Relaxed point defects in CdMg4Te5 (I-4)

Each is one defect in a periodic cell, named by the atoms that it adds and removes. Nearby atoms may have rearranged, and its site needn't be the most stable one. Unless it was free, the lattice is the bulk crystal's, which may come from another functional.

One Te vacancy (Cd5Mg20Te24, charge +2), relaxed in r2SCAN+rVV10:
49
Lattice="0 10.2062 0 -10.2062 0 0 -5.1031 5.1031 16.1348" pbc="T T T"
Mg -4.081 2.036 0.016
Mg -6.106 8.145 0.018
Te -3.016 4.071 1.554
Te -7.151 6.128 1.625
Te -5.098 10.203 1.585
Te -1.031 8.133 1.66
Cd -5.044 5.129 3.229
Mg -9.175 7.14 3.218
Mg -3.081 9.175 3.211
Mg -1.508 3.305 3.667
Mg -6.658 10.984 3.66
Te -6.107 3.109 4.902
Te -10.167 5.149 4.877
Te -4.062 7.184 4.871
Te -8.191 9.131 4.873
Te -2.09 11.172 4.87
Mg -8.177 4.069 6.519
Mg -12.233 6.173 6.497
Mg -6.132 8.124 6.507
Mg -4.086 12.239 6.545
Cd -10.205 10.226 6.565
Te -3.015 4.085 8.035
Te -7.179 6.118 8.067
Te -11.236 8.149 8.128
Te -5.127 10.192 8.066
Te -9.166 12.281 8.13
Mg -11.237 3.068 9.694
Cd -5.097 5.088 9.66
Mg -9.181 7.136 9.694
Mg -3.078 9.199 9.663
Mg -7.123 11.232 9.69
Te -10.226 5.109 11.272
Te -4.072 7.168 11.275
Te -8.116 9.169 11.252
Te -12.257 11.221 11.264
Te -6.154 13.269 11.315
Mg -12.262 6.135 12.821
Mg -6.09 8.176 12.836
Mg -4.085 12.248 12.812
Mg -8.22 4.089 12.852
Cd -10.155 10.212 12.854
Te -7.213 6.183 14.444
Te -13.172 14.246 14.446
Te -11.191 8.096 14.497
Te -5.157 10.244 14.473
Te -9.176 12.282 14.539
Mg -13.022 9.67 15.681
Cd -5.344 14.82 15.679
Mg -7.156 11.254 16.125

One Te vacancy (Cd5Mg20Te24, charge -2), relaxed in r2SCAN+rVV10:
49
Lattice="0 10.2062 0 -10.2062 0 0 -5.1031 5.1031 16.1348" pbc="T T T"
Mg -1.943 6.141 0.013
Mg -8.088 3.533 0.458
Cd -0.395 1.037 1.082
Te -7.224 6.097 1.523
Te -3.137 4.138 1.561
Te -0.967 8.248 1.554
Te -5.066 10.176 1.576
Mg -7.345 1.456 2.547
Mg -1.112 2.877 3.023
Cd -5.202 5.146 3.214
Mg -9.199 7.178 3.16
Mg -3.012 9.176 3.162
Te -8.102 9.361 4.566
Te -10.209 4.987 4.675
Te -6.173 2.984 4.785
Te -4.062 7.181 4.852
Te -2.111 11.217 4.886
Mg -12.209 6.049 6.35
Mg -6.191 8.249 6.305
Mg -8.172 4.055 6.367
Cd -10.126 10.17 6.354
Mg -4.157 12.237 6.438
Te -3.029 4.048 8.027
Te -7.16 6.148 7.956
Te -11.193 8.091 8.022
Te -5.114 10.166 8.055
Te -9.149 12.253 8.081
Mg -13.238 9.151 9.644
Cd -5.106 5.101 9.686
Mg -9.15 7.114 9.672
Mg -7.108 11.226 9.7
Mg -11.216 13.238 9.692
Te -10.164 5.07 11.288
Te -4.03 7.155 11.312
Te -8.092 9.149 11.272
Te -12.285 11.214 11.286
Te -6.054 13.196 11.364
Mg -8.097 4.097 12.947
Cd -10.198 10.152 12.934
Mg -12.235 6.003 12.97
Mg -6.079 8.164 12.99
Mg -14.21 12.213 13.134
Te -7.042 6.1 14.538
Te -11.243 8.093 14.531
Te -9.129 12.245 14.529
Te -13.358 14.351 14.649
Te -4.943 10.043 14.715
Mg -9.132 7.102 16.075
Mg -11.259 13.276 16.08

One Te vacancy (Cd5Mg20Te24, charge +1, atomic moments summing to 0.4 μB), relaxed in r2SCAN+rVV10:
49
Lattice="0 10.2062 0 -10.2062 0 0 -5.1031 5.1031 16.1348" pbc="T T T"
Mg -4.071 2.079 0.02
Mg -6.096 8.15 0.019
Te -2.985 4.157 1.507
Te -7.158 6.128 1.638
Te -5.067 10.214 1.598
Te -0.977 8.237 1.747
Cd -5.024 5.128 3.196
Mg -9.199 7.127 3.234
Mg -3.063 9.158 3.233
Mg -1.538 3.313 3.625
Mg -6.656 10.968 3.647
Te -6.102 3.104 4.891
Te -10.169 5.114 4.89
Te -4.081 7.174 4.891
Te -8.183 9.125 4.891
Te -2.103 11.196 4.885
Mg -8.167 4.061 6.519
Mg -12.229 6.174 6.492
Mg -6.135 8.128 6.523
Cd -10.209 10.236 6.556
Mg -4.089 12.255 6.558
Te -3.006 4.095 8.049
Te -7.182 6.116 8.069
Te -11.24 8.157 8.128
Te -5.122 10.197 8.073
Te -9.17 12.285 8.134
Cd -5.095 5.097 9.675
Mg -9.184 7.137 9.704
Mg -3.079 9.203 9.688
Mg -7.12 11.249 9.696
Mg -11.233 13.279 9.724
Te -8.122 9.185 11.236
Te -10.183 5.1 11.283
Te -4.065 7.168 11.291
Te -12.287 11.238 11.279
Te -6.145 13.277 11.307
Mg -12.239 6.106 12.831
Mg -8.159 4.13 12.946
Mg -6.112 8.168 12.853
Cd -10.173 10.214 12.857
Mg -14.285 12.325 12.904
Te -7.211 6.26 14.493
Te -11.198 8.102 14.498
Te -5.138 10.228 14.468
Te -9.192 12.266 14.539
Te -13.113 14.296 14.494
Cd -5.671 14.176 15.148
Mg -13.031 9.653 15.696
Mg -7.055 11.433 16.11

One Mg vacancy (Cd5Mg19Te25, charge -2), relaxed in r2SCAN+rVV10:
49
Lattice="0 10.2062 0 -10.2062 0 0 -5.1031 5.1031 16.1348" pbc="T T T"
Cd -10.151 0.072 0.104
Mg -6.173 8.106 0.075
Te -9.095 2.209 1.52
Te -7.253 6.013 1.469
Te -3.04 4.066 1.581
Te -1.04 8.121 1.624
Te -5.107 10.213 1.599
Mg -7.221 1.058 3.129
Mg -11.147 3.026 3.115
Cd -5.192 5.166 3.093
Mg -9.112 7.103 3.135
Mg -3.072 9.182 3.181
Te -6.131 3.041 4.83
Te -10.207 5.097 4.811
Te -4.069 7.16 4.85
Te -8.131 9.167 4.787
Te -2.063 11.25 4.791
Mg -4.092 2.043 6.422
Mg -8.166 4.079 6.406
Mg -12.231 6.113 6.419
Mg -6.116 8.18 6.432
Cd -10.205 10.194 6.416
Te -3.036 4.067 8.043
Te -7.166 6.136 8.035
Te -11.244 8.135 8.094
Te -5.097 10.212 8.069
Te -9.174 12.272 8.084
Cd -5.097 5.118 9.721
Mg -9.178 7.137 9.706
Mg -13.272 9.192 9.72
Mg -7.144 11.224 9.701
Mg -11.234 13.259 9.714
Te -10.208 5.1 11.304
Te -8.134 9.167 11.286
Te -12.268 11.24 11.303
Te -6.129 13.237 11.335
Te -4.057 7.171 11.352
Mg -8.171 14.288 12.949
Mg -12.188 6.181 13.014
Mg -6.093 8.25 13.005
Cd -10.238 10.088 13.019
Mg -4.123 12.164 13.018
Te -7.152 6.134 14.512
Te -13.247 14.271 14.505
Te -4.998 10.147 14.616
Te -9.191 12.267 14.554
Te -11.374 8.19 14.666
Mg -7.081 11.178 16.049
Mg -9.247 7.177 16.058

One Mg vacancy (Cd5Mg19Te25, charge -1, atomic moments summing to 0.6 μB), relaxed in r2SCAN+rVV10:
49
Lattice="0 10.2062 0 -10.2062 0 0 -5.1031 5.1031 16.1348" pbc="T T T"
Mg -6.148 8.132 0.033
Cd -10.172 0.063 0.096
Te -7.233 6.033 1.438
Te -9.087 2.214 1.472
Te -3.035 4.065 1.583
Te -1.038 8.13 1.627
Te -5.113 10.198 1.605
Mg -7.211 1.061 3.123
Mg -11.142 3.036 3.116
Cd -5.182 5.128 3.108
Mg -9.143 7.093 3.142
Mg -3.07 9.185 3.191
Te -6.143 3.036 4.827
Te -10.2 5.089 4.81
Te -4.086 7.154 4.827
Te -8.133 9.166 4.76
Te -2.051 11.253 4.778
Mg -4.086 2.041 6.418
Mg -8.166 4.079 6.424
Mg -2.033 6.108 6.412
Mg -6.124 8.179 6.429
Cd -10.201 10.19 6.415
Te -3.037 4.066 8.042
Te -7.166 6.139 8.044
Te -11.241 8.131 8.084
Te -5.104 10.214 8.062
Te -9.175 12.266 8.09
Cd -5.099 5.101 9.716
Mg -9.177 7.141 9.71
Mg -3.068 9.189 9.697
Mg -7.147 11.216 9.704
Mg -11.231 13.272 9.713
Te -10.223 5.12 11.327
Te -4.065 7.174 11.344
Te -8.133 9.165 11.329
Te -12.268 11.236 11.296
Te -6.126 13.223 11.348
Mg -8.172 14.288 12.934
Mg -12.235 6.172 13.006
Mg -6.08 8.212 13.017
Cd -10.245 10.134 13.008
Mg -14.297 12.186 13.005
Te -7.174 6.131 14.521
Te -13.257 14.279 14.517
Te -4.989 10.162 14.641
Te -9.166 12.265 14.553
Te -11.358 8.194 14.684
Mg -9.233 7.158 16.11
Mg -7.09 11.193 16.089

One Cd vacancy (Cd4Mg20Te25, charge -1, atomic moments summing to 0.6 μB), relaxed in r2SCAN+rVV10:
49
Lattice="0 10.2062 0 -10.2062 0 0 -5.1031 5.1031 16.1348" pbc="T T T"
Mg -8.193 4.014 0.038
Mg -2.007 6.2 0.052
Te -9.227 1.918 1.504
Te -0.975 8.303 1.498
Te -3.023 4.077 1.574
Te -7.185 6.133 1.572
Te -5.105 10.203 1.614
Mg -7.199 1.048 3.138
Mg -11.159 3.019 3.145
Mg -9.26 7.193 3.138
Mg -3.004 9.146 3.132
Cd -5.105 5.101 3.194
Te -6.15 3.028 4.84
Te -10.207 5.107 4.786
Te -4.064 7.178 4.841
Te -8.138 9.174 4.789
Te -2.073 11.235 4.785
Mg -8.178 4.096 6.423
Mg -2.033 6.113 6.42
Mg -6.125 8.178 6.43
Cd -10.21 10.207 6.417
Mg -4.081 12.237 6.427
Te -3.035 4.065 8.042
Te -7.173 6.144 8.042
Te -11.247 8.14 8.088
Te -5.103 10.209 8.064
Te -9.167 12.272 8.087
Cd -5.105 5.102 9.708
Mg -9.196 7.138 9.704
Mg -3.075 9.192 9.7
Mg -7.136 11.218 9.7
Mg -11.217 13.274 9.703
Te -10.203 5.101 11.322
Te -4.065 7.174 11.336
Te -8.123 9.151 11.304
Te -12.287 11.258 11.302
Te -6.139 13.235 11.335
Cd -10.207 10.202 12.938
Mg -8.144 4.125 12.971
Mg -12.265 6.071 12.966
Mg -6.131 8.102 13.007
Mg -14.279 12.307 13.007
Te -5.104 10.205 14.541
Te -7.036 6.038 14.608
Te -11.213 8.12 14.556
Te -9.193 12.279 14.557
Te -13.375 14.372 14.603
Mg -9.117 7.091 16.111
Mg -11.296 13.319 16.101

One interstitial Te atom (Cd5Mg20Te26, charge -2), loosely relaxed in r2SCAN+rVV10:
51
Lattice="0 10.2062 0 -10.2062 0 0 -5.1031 5.1031 16.1348" pbc="T T T"
Cd -10.198 0.041 0.06
Mg -4.08 2.024 0.066
Te -7.192 6.168 1.375
Te -2.946 4.115 1.5
Te -1.122 8.125 1.561
Te -9.133 2.045 1.731
Te -5.159 10.252 1.696
Cd -4.941 5.533 2.99
Mg -9.35 6.787 3.03
Mg -3.035 9.28 3.243
Mg -1.078 3.007 3.262
Mg -7.14 11.241 3.565
Te -5.905 3.497 4.478
Te -8.383 8.783 4.503
Te -10.217 4.935 4.899
Te -4.054 7.371 4.923
Te -2.112 11.265 4.911
Mg -8.051 3.785 6.43
Mg -2.056 6.103 6.439
Cd -10.069 10.276 6.449
Mg -6.223 8.46 6.485
Te -7.053 11.238 6.466
Mg -4.36 12.12 6.476
Te -7.173 6.125 7.895
Te -3.206 4.061 7.986
Te -11.082 8.069 8.058
Te -9.587 12.455 8.407
Te -4.641 9.939 8.453
Mg -7.107 11.2 9.338
Cd -5.202 5.153 9.618
Mg -9.079 7.069 9.64
Mg -11.585 3.213 9.879
Mg -12.888 8.975 9.939
Te -8.095 9.202 11.179
Te -6.177 13.189 11.216
Te -10.225 5.174 11.359
Te -4.05 7.045 11.421
Te -12.266 11.227 11.46
Mg -8.14 4.081 12.84
Mg -6.142 8.167 12.861
Cd -10.088 10.22 12.908
Mg -4.176 12.228 12.904
Mg -12.225 6.109 13.002
Te -7.177 6.136 14.499
Te -5.091 10.154 14.505
Te -9.167 12.337 14.538
Te -13.299 14.262 14.5
Te -11.182 8.146 14.553
Mg -7.125 11.239 16.03
Mg -13.259 9.101 16.126
Mg -11.232 13.381 16.124

One interstitial Te atom (Cd5Mg20Te26, charge -1, atomic moments summing to 0.6 μB), loosely relaxed in r2SCAN+rVV10:
51
Lattice="0 10.2062 0 -10.2062 0 0 -5.1031 5.1031 16.1348" pbc="T T T"
Mg -4.108 2.048 0.048
Mg -8.164 4.053 0.077
Te -7.197 6.339 1.355
Te -9.242 1.945 1.587
Te -2.967 4.078 1.562
Te -1.057 8.102 1.638
Te -5.146 10.275 1.692
Cd -4.933 5.482 2.97
Mg -11.195 3.057 3.25
Mg -9.232 6.924 3.201
Mg -3.051 9.23 3.208
Mg -7.176 11.255 3.428
Te -6.876 3.815 3.925
Te -8.264 8.975 4.751
Te -2.02 11.221 4.83
Te -10.4 5.086 4.939
Te -4.095 7.312 4.899
Te -6.344 11.917 6.198
Mg -8.207 3.95 6.436
Mg -2.172 6.135 6.509
Mg -6.168 8.326 6.488
Cd -10.185 10.132 6.476
Mg -3.754 11.891 6.869
Te -7.152 6.085 7.955
Te -3.068 4.055 8.124
Te -11.162 8.035 8.142
Te -9.45 12.263 8.205
Te -4.806 9.79 8.46
Mg -7.078 11.227 9.322
Cd -5.188 5.057 9.681
Mg -9.076 7.067 9.684
Mg -11.36 13.285 9.854
Mg -12.987 8.905 10.013
Te -8.096 9.214 11.176
Te -6.182 13.122 11.234
Te -10.199 5.116 11.34
Te -12.256 11.179 11.413
Te -4.1 6.986 11.467
Mg -6.17 8.169 12.893
Cd -10.093 10.181 12.931
Mg -4.155 12.172 12.907
Mg -8.145 14.234 12.85
Mg -12.214 6.085 12.993
Te -13.337 14.252 14.446
Te -7.266 6.126 14.456
Te -5.104 10.139 14.538
Te -11.235 8.151 14.574
Te -9.151 12.299 14.559
Mg -11.221 13.472 16.033
Mg -7.111 11.23 16.104
Cd -5.213 15.282 16.086

Te in place of one Mg atom (Cd5Mg19Te26, charge +2), relaxed in r2SCAN+rVV10:
50
Lattice="0 10.2062 0 -10.2062 0 0 -5.1031 5.1031 16.1348" pbc="T T T"
Te -8.168 4.084 0
Mg -4.036 1.99 0.083
Mg -2.093 6.164 0.068
Te -3.036 4.068 1.588
Te -1.036 8.156 1.649
Te -5.106 10.177 1.62
Te -9.24 1.939 1.725
Te -7.088 6.253 1.727
Mg -1.097 3.131 3.329
Mg -9.275 7.173 3.321
Mg -3.066 9.198 3.251
Mg -7.039 11.201 3.301
Cd -4.992 5.049 3.361
Te -8.141 9.183 4.816
Te -2.054 11.237 4.819
Te -6.138 3.033 4.901
Te -10.197 5.106 4.874
Te -4.066 7.196 4.88
Mg -8.168 4.088 6.494
Mg -12.249 6.126 6.475
Mg -6.134 8.169 6.478
Cd -10.205 10.216 6.483
Mg -4.063 12.234 6.481
Te -3.028 4.067 8.044
Te -7.169 6.143 8.054
Te -11.233 8.14 8.083
Te -5.102 10.202 8.054
Te -9.159 12.27 8.098
Mg -3.07 9.178 9.629
Mg -11.208 3.084 9.661
Cd -5.106 5.08 9.651
Mg -9.194 7.136 9.664
Mg -7.123 11.22 9.651
Te -12.277 11.239 11.223
Te -10.19 5.108 11.295
Te -4.071 7.167 11.282
Te -8.133 9.169 11.257
Te -6.15 13.233 11.314
Mg -12.296 6.043 12.802
Mg -6.149 8.074 12.823
Cd -10.171 10.313 12.789
Mg -14.233 12.33 12.808
Mg -8.17 4.08 12.877
Te -11.108 8.085 14.419
Te -5.231 10.28 14.397
Te -7.203 6.143 14.489
Te -9.148 12.264 14.53
Te -13.237 14.275 14.502
Cd -5.169 15.226 16.038
Mg -11.176 13.318 16.066

Te in place of one Mg atom (Cd5Mg19Te26, charge +1, atomic moments summing to 0.6 μB), relaxed in r2SCAN+rVV10:
50
Lattice="0 10.2062 0 -10.2062 0 0 -5.1031 5.1031 16.1348" pbc="T T T"
Mg -4.042 2.008 0.003
Te -7.701 3.844 0.363
Te -3.096 4.09 1.563
Te -1.093 8.132 1.631
Te -5.134 10.236 1.603
Te -9.346 1.847 1.776
Te -7.102 6.389 1.77
Mg -3.103 9.213 3.22
Mg -1.155 3.136 3.286
Cd -5.042 5.133 3.326
Mg -9.314 7.2 3.309
Mg -7.125 11.192 3.283
Te -10.218 5.099 4.85
Te -2.08 11.24 4.818
Te -6.149 3.046 4.851
Te -4.038 7.215 4.905
Te -8.14 9.163 4.857
Mg -8.173 4.083 6.454
Mg -12.23 6.136 6.483
Mg -6.121 8.16 6.492
Cd -10.215 10.226 6.469
Mg -4.095 12.244 6.456
Te -3.051 4.075 8.026
Te -7.181 6.127 8.043
Te -11.225 8.153 8.097
Te -5.104 10.215 8.054
Te -9.168 12.28 8.087
Mg -11.234 3.082 9.643
Mg -3.071 9.189 9.644
Cd -5.121 5.079 9.666
Mg -9.182 7.143 9.678
Mg -7.129 11.233 9.653
Te -12.307 11.266 11.222
Te -10.207 5.097 11.264
Te -4.104 7.182 11.268
Te -8.104 9.173 11.25
Te -6.141 13.228 11.32
Mg -12.317 6.048 12.775
Cd -10.165 10.339 12.756
Mg -8.178 4.087 12.865
Mg -6.101 8.185 12.907
Mg -4.088 12.227 12.898
Te -11.048 8.056 14.292
Te -7.177 6.143 14.453
Te -5.079 10.202 14.538
Te -9.151 12.277 14.524
Te -13.245 14.271 14.47
Cd -5.18 15.194 16.024
Mg -7.135 11.209 16.116
Mg -11.185 13.348 16.059

Mg in place of one Te atom (Cd5Mg21Te24, charge +4), relaxed in r2SCAN+rVV10:
50
Lattice="0 10.2062 0 -10.2062 0 0 -5.1031 5.1031 16.1348" pbc="T T T"
Mg -4.222 2.019 0.079
Mg -2.093 6.296 0.071
Mg -6.069 8.155 0.124
Te -2.97 4.056 1.609
Te -7.142 6.088 1.631
Te -1.003 8.183 1.724
Te -5.101 10.204 1.66
Mg -9.143 7.141 3.251
Mg -3.078 9.205 3.273
Cd -5.225 5.203 3.457
Mg -6.715 11.005 3.692
Mg -1.628 3.349 3.96
Te -10.094 5.143 4.892
Te -3.956 7.162 4.905
Te -8.13 9.084 4.903
Te -2.031 11.114 4.944
Te -6.016 3.047 4.991
Mg -8.133 4.039 6.54
Mg -6.058 8.101 6.522
Mg -12.125 6.15 6.559
Cd -10.113 10.179 6.607
Mg -4.001 12.151 6.645
Te -2.933 4.045 8.055
Te -7.129 6.094 8.051
Te -5.08 10.129 8.124
Te -9.124 12.264 8.143
Te -11.176 8.136 8.164
Cd -5.055 5.061 9.591
Mg -9.124 7.093 9.671
Mg -13.232 9.142 9.68
Mg -7.082 11.227 9.661
Mg -11.172 13.237 9.72
Te -8.094 9.164 11.209
Te -10.157 5.089 11.298
Te -3.998 7.082 11.266
Te -12.188 11.156 11.295
Te -6.124 13.263 11.316
Mg -6.057 8.129 12.64
Mg -14.19 12.343 12.673
Mg -12.22 6.053 12.809
Mg -8.238 14.131 12.807
Cd -10.081 10.137 12.853
Te -7.158 6.207 14.516
Te -11.191 8.045 14.465
Te -5.177 10.22 14.486
Te -13.11 14.17 14.469
Te -9.205 12.244 14.58
Mg -12.813 9.906 15.468
Cd -5.262 14.707 15.691
Mg -6.147 8.216 16.058

Mg in place of one Te atom (Cd5Mg21Te24, charge -2), relaxed in r2SCAN+rVV10:
50
Lattice="0 10.2062 0 -10.2062 0 0 -5.1031 5.1031 16.1348" pbc="T T T"
Mg -6.139 8.135 0.058
Mg -8.371 3.519 0.163
Mg -9.279 0.65 0.813
Cd -0.997 2.57 0.932
Te -3.233 4.342 1.373
Te -7.29 5.965 1.486
Te -0.782 8.433 1.562
Te -5.033 10.213 1.627
Mg -7.304 1.075 3.051
Cd -5.22 5.148 3.216
Mg -9.194 7.045 3.205
Mg -2.908 9.242 3.161
Mg -10.188 2.055 3.442
Te -10.199 4.842 4.644
Te -6.082 2.975 4.834
Te -3.973 7.163 4.79
Te -8.021 9.033 4.827
Te -2.072 11.152 5.003
Mg -8.151 4.058 6.349
Mg -12.15 5.978 6.298
Mg -6.012 8.102 6.451
Cd -10.113 10.045 6.451
Mg -4.095 12.223 6.517
Te -3.033 4.08 8.048
Te -7.147 6.086 8.018
Te -9.135 12.237 8.047
Te -11.249 8.012 8.07
Te -5.094 10.167 8.115
Mg -11.195 13.253 9.639
Cd -5.095 5.127 9.719
Mg -9.154 7.127 9.665
Mg -13.226 9.174 9.7
Mg -7.111 11.262 9.698
Te -8.138 9.195 11.231
Te -10.225 5.108 11.25
Te -12.281 11.287 11.272
Te -4.082 7.197 11.353
Te -6.127 13.276 11.364
Mg -8.181 4.21 12.918
Mg -12.246 6.097 12.942
Cd -10.174 10.254 12.927
Mg -6.161 8.24 12.97
Mg -14.257 12.336 13.018
Te -7.174 6.208 14.529
Te -11.329 8.211 14.453
Te -5.066 10.264 14.542
Te -9.163 12.382 14.511
Te -13.281 14.381 14.652
Mg -9.3 7.225 16.049
Mg -7.043 11.482 16.109

Mg in place of one Te atom (Cd5Mg21Te24, charge +1, atomic moments summing to 0.3 μB), relaxed in r2SCAN+rVV10:
50
Lattice="0 10.2062 0 -10.2062 0 0 -5.1031 5.1031 16.1348" pbc="T T T"
Mg -0.825 2.869 0.047
Mg -1.983 6.333 0.056
Cd -9.336 0.653 1.149
Te -2.952 4.07 1.554
Te -7.147 6.121 1.598
Te -0.863 8.358 1.577
Te -5.013 10.152 1.619
Mg -11.105 2.927 3.201
Mg -9.222 7.123 3.227
Mg -2.963 9.103 3.204
Mg -7.162 11.007 3.16
Cd -5.17 5.065 3.311
Te -6.167 2.892 4.765
Te -10.139 4.989 4.764
Te -4.003 7.096 4.844
Te -1.982 11.171 4.794
Te -8.099 9.051 4.886
Mg -8.12 4.012 6.435
Mg -12.182 6.011 6.423
Mg -4.056 12.184 6.388
Mg -6.043 8.094 6.493
Cd -10.151 10.143 6.505
Te -3.029 3.991 8.017
Te -7.158 6.072 8.042
Te -11.262 8.074 8.076
Te -5.059 10.182 8.052
Te -9.157 12.249 8.106
Cd -5.075 5.062 9.664
Mg -9.204 7.085 9.659
Mg -13.251 9.188 9.699
Mg -7.087 11.225 9.656
Mg -11.224 13.237 9.703
Te -8.197 9.185 11.199
Te -10.225 5.082 11.322
Te -4.05 7.139 11.301
Te -12.321 11.265 11.357
Te -6.114 13.228 11.355
Mg -6.214 8.083 12.736
Mg -12.291 6.03 12.948
Cd -10.2 10.218 12.908
Mg -8.179 14.268 12.891
Mg -14.241 12.447 13.016
Te -7.12 6.134 14.525
Te -11.262 8.111 14.526
Te -5.165 10.165 14.488
Te -9.165 12.271 14.562
Te -13.383 14.443 14.76
Mg -13.183 9.3 16.041
Mg -9.238 7.083 16.091
Mg -11.241 13.312 16.102

Mg in place of one Te atom (Cd5Mg21Te24, charge -1, atomic moments summing to 0.3 μB), loosely relaxed in r2SCAN+rVV10:
50
Lattice="0 10.2062 0 -10.2062 0 0 -5.1031 5.1031 16.1348" pbc="T T T"
Mg -6.109 8.233 0.036
Mg -4.012 2.046 0.08
Mg -2.006 6.162 0.058
Cd -0.457 2.871 0.361
Mg -9.65 0.322 0.92
Te -7.207 6.112 1.526
Te -2.928 4.066 1.7
Te -0.958 8.202 1.656
Te -5.112 10.234 1.693
Mg -7.483 1.014 3.053
Mg -10.563 2.364 3.137
Cd -5.164 5.076 3.184
Mg -3.046 9.154 3.234
Mg -9.215 7.013 3.257
Te -10.164 4.814 4.694
Te -6.168 2.93 4.774
Te -8.099 9.039 4.838
Te -4.044 7.101 4.857
Te -2.044 11.158 4.885
Mg -12.171 5.961 6.322
Mg -8.125 4.025 6.412
Mg -4.105 12.22 6.407
Mg -6.074 8.123 6.468
Cd -10.17 10.07 6.462
Te -3.032 4.026 8.029
Te -7.172 6.1 8.039
Te -11.266 8.01 8.073
Te -5.074 10.186 8.072
Te -9.151 12.213 8.079
Cd -5.066 5.156 9.669
Mg -9.19 7.104 9.693
Mg -13.236 9.194 9.691
Mg -7.096 11.236 9.686
Mg -11.192 13.254 9.668
Te -8.149 9.179 11.243
Te -10.222 5.087 11.334
Te -12.284 11.292 11.315
Te -6.133 13.311 11.302
Te -4.037 7.194 11.356
Mg -8.14 4.143 12.947
Mg -6.142 8.202 12.919
Cd -10.175 10.265 12.927
Mg -12.22 6.146 13.002
Mg -14.25 12.509 12.953
Te -5.119 10.393 14.38
Te -7.055 6.142 14.582
Te -11.141 8.175 14.562
Te -9.147 12.322 14.583
Te -13.325 14.471 14.739
Mg -13.281 9.117 16.071

Mg in place of one Te atom (Cd5Mg21Te24, charge -3, atomic moments summing to 0.3 μB), relaxed in r2SCAN+rVV10:
50
Lattice="0 10.2062 0 -10.2062 0 0 -5.1031 5.1031 16.1348" pbc="T T T"
Mg -6.132 8.149 0.057
Mg -8.275 3.358 0.57
Mg -9.346 0.404 0.775
Cd -0.845 2.559 0.813
Te -3.198 4.205 1.477
Te -7.272 6.035 1.522
Te -0.875 8.283 1.543
Te -5.019 10.2 1.621
Mg -7.335 1.245 2.87
Cd -5.213 5.172 3.226
Mg -9.186 7.115 3.228
Mg -2.905 9.252 3.161
Mg -10.039 2.347 3.373
Te -10.224 5.018 4.77
Te -3.992 7.21 4.818
Te -8.029 9.175 4.755
Te -6.06 2.999 4.853
Te -2.026 11.278 4.864
Mg -8.144 4.076 6.337
Mg -12.187 6.091 6.387
Mg -6.083 8.157 6.4
Cd -10.141 10.133 6.365
Mg -4.043 12.233 6.467
Te -7.15 6.121 8.004
Te -9.145 12.266 8.05
Te -3.032 4.094 8.056
Te -11.225 8.121 8.09
Te -5.087 10.187 8.075
Cd -5.114 5.12 9.713
Mg -9.152 7.137 9.666
Mg -13.251 9.191 9.696
Mg -7.119 11.244 9.667
Mg -11.208 13.258 9.651
Te -8.119 9.187 11.233
Te -10.24 5.117 11.254
Te -4.067 7.187 11.342
Te -12.28 11.268 11.273
Te -6.135 13.243 11.344
Mg -8.207 4.134 12.9
Mg -12.256 6.094 12.978
Mg -6.144 8.21 12.971
Cd -10.21 10.154 12.955
Mg -14.304 12.225 13.014
Te -7.205 6.152 14.462
Te -9.175 12.308 14.517
Te -11.39 8.181 14.555
Te -5.042 10.164 14.601
Te -13.279 14.284 14.573
Mg -9.278 7.183 16.051
Mg -7.091 11.32 16.124

Cd in place of one Te atom (Cd6Mg20Te24, charge +2), relaxed in r2SCAN+rVV10:
50
Lattice="0 10.2062 0 -10.2062 0 0 -5.1031 5.1031 16.1348" pbc="T T T"
Mg -4.092 2.029 0.007
Mg -6.098 8.145 0.013
Cd -10.098 2.43 0.856
Te -2.993 4.056 1.565
Te -7.128 6.129 1.632
Te -5.101 10.205 1.588
Te -1.024 8.137 1.664
Mg -9.161 7.142 3.221
Mg -3.076 9.185 3.22
Cd -5.042 5.127 3.257
Mg -1.334 3.23 3.587
Mg -6.765 11.042 3.567
Te -6.11 3.096 4.895
Te -10.153 5.152 4.875
Te -4.043 7.186 4.873
Te -8.181 9.143 4.861
Te -2.069 11.177 4.866
Mg -8.165 4.081 6.518
Mg -12.223 6.161 6.495
Mg -6.121 8.136 6.493
Mg -4.078 12.234 6.529
Cd -10.194 10.221 6.564
Te -3.01 4.077 8.034
Te -7.16 6.127 8.066
Te -11.223 8.14 8.129
Te -5.106 10.187 8.066
Te -9.155 12.286 8.127
Mg -11.228 3.07 9.692
Cd -5.087 5.082 9.661
Mg -9.167 7.131 9.698
Mg -3.066 9.189 9.668
Mg -7.111 11.229 9.681
Te -10.204 5.1 11.283
Te -4.059 7.158 11.286
Te -8.111 9.172 11.254
Te -12.247 11.22 11.264
Te -6.132 13.252 11.322
Mg -12.247 6.123 12.832
Mg -6.091 8.163 12.825
Mg -4.066 12.235 12.829
Cd -10.154 10.211 12.859
Mg -8.2 14.261 12.856
Te -7.194 6.168 14.456
Te -11.19 8.098 14.495
Te -5.133 10.203 14.499
Te -9.165 12.268 14.549
Te -13.172 14.244 14.456
Mg -13.052 9.521 15.828
Cd -5.24 14.939 15.811
Mg -7.14 11.257 16.126
